Relaxed crystal structures

Na3CoO4 (Pmn21), relaxed in r2SCAN+U:
{"group": "Pmn2_1", "cell": {"a": 7.446, "b": 5.771, "c": 5.401}, "sites": [["Na", "4b", 0.241, 0.326, 0.985], ["Na", "2a", 0.5, 0.8564, 0.9723], ["Co", "2a", 0, 0.8213, -0.0027], ["O", "4b", 0.2073, 0.7152, 0.9065], ["O", "2a", 0, 0.1062, 0.894], ["O", "2a", 0, 0.7678, 0.3114]]}

Co5O8 (C2), relaxed in r2SCAN+U:
{"group": "C2", "cell": {"a": 7.956, "b": 7.942, "c": 5.687, "beta": 134.17}, "sites": [["Co", "2a", 0, 0, 0], ["Co", "4c", 0.0008, 0.6193, 0.2469], ["Co", "4c", 0.2452, 0.3747, 0.2456], ["O", "4c", 0.0005, 0.3816, 0.7844], ["O", "4c", 0.0012, 0.8609, 0.2799], ["O", "4c", 0.2205, 0.6042, 0.212], ["O", "4c", 0.2214, 0.6363, 0.7161]]}

Na3Co2O5 (C2/m), relaxed in r2SCAN+U:
{"group": "C2/m", "cell": {"a": 10.618, "b": 2.888, "c": 13.1, "beta": 103.12}, "sites": [["Na", "2a", 0, 0, 0], ["Na", "2d", 0, 0.5, 0.5], ["Na", "4i", 0.0928, 0, 0.6923], ["Na", "4i", 0.6773, 0, 0.8959], ["Co", "4i", 0.3848, 0, 0.7924], ["Co", "4i", 0.7957, 0, 0.5963], ["O", "4i", 0.3427, 0, 0.9166], ["O", "4i", 1.0034, 0, 0.8295], ["O", "4i", 0.7673, 0, 0.7367], ["O", "4i", 0.4143, 0, 0.6481], ["O", "4i", 0.1759, 0, 0.5444]]}

Na3Co2O5 (C2), relaxed in r2SCAN+U:
{"group": "C2", "cell": {"a": 15.975, "b": 2.906, "c": 8.634, "beta": 101.57}, "sites": [["Na", "2a", 0, 0, 0], ["Na", "2b", 0, 0.0137, 0.5], ["Na", "4c", 0.0989, 0.5106, 0.7904], ["Na", "4c", 0.2075, 0.0045, 0.6015], ["Co", "4c", 0.1028, 0.4992, 0.2943], ["Co", "4c", 0.2004, 0.0047, 0.0946], ["O", "4c", 0.0235, 0.0186, 0.2558], ["O", "4c", 0.1075, 0.5122, 0.5019], ["O", "4c", 0.118, 0.504, 0.0707], ["O", "4c", 0.184, 0.9986, 0.3088], ["O", "4c", 0.2162, 0.0049, 0.8779]]}

Na2CoO3 (C2/m), relaxed in r2SCAN+U:
{"group": "C2/m", "cell": {"a": 5.151, "b": 8.874, "c": 5.576, "beta": 108.93}, "sites": [["Na", "2a", 0, 0, 0], ["Na", "2d", 0, 0.5, 0.5], ["Na", "4h", 0, 0.156, 0.5], ["Co", "4g", 0, 0.3289, 0], ["O", "4i", 0.6894, 0, 0.1973], ["O", "8j", 0.2499, 0.1916, 0.1992]]}

Na3Co2O5 (P-1), relaxed in r2SCAN+U:
{"group": "P-1", "cell": {"a": 2.908, "b": 6.265, "c": 10.928, "alpha": 94.34, "beta": 97.41, "gamma": 90.32}, "sites": [["Na", "1a", 0, 0, 0], ["Na", "1c", 0, 0.5, 0], ["Na", "2i", 0.206, 0.1009, 0.4068], ["Na", "2i", 0.3988, 0.7125, 0.8017], ["Co", "2i", 0.2038, 0.5956, 0.4032], ["Co", "2i", 0.3872, 0.2103, 0.7933], ["O", "2i", 0.1008, 0.9895, 0.2092], ["O", "2i", 0.1216, 0.5855, 0.2249], ["O", "2i", 0.2907, 0.6071, 0.5831], ["O", "2i", 0.301, 0.202, 0.6118], ["O", "2i", 0.4796, 0.2482, 0.9564]]}

Na3Co2O5 (P-1), relaxed in r2SCAN+U:
{"group": "P-1", "cell": {"a": 2.906, "b": 5.502, "c": 12.467, "alpha": 83.37, "beta": 83.72, "gamma": 89.96}, "sites": [["Na", "1a", 0, 0, 0], ["Na", "1e", 0.5, 0.5, 0], ["Na", "2i", 0.1123, 0.7105, 0.785], ["Na", "2i", 0.2938, 0.0962, 0.403], ["Co", "2i", 0.2047, 0.4044, 0.5957], ["Co", "2i", 0.3834, 0.7914, 0.208], ["O", "2i", 0.0613, 0.3318, 0.8708], ["O", "2i", 0.1618, 0.117, 0.6993], ["O", "2i", 0.2531, 0.6984, 0.493], ["O", "2i", 0.3365, 0.496, 0.3165], ["O", "2i", 0.4354, 0.0799, 0.1288]]}
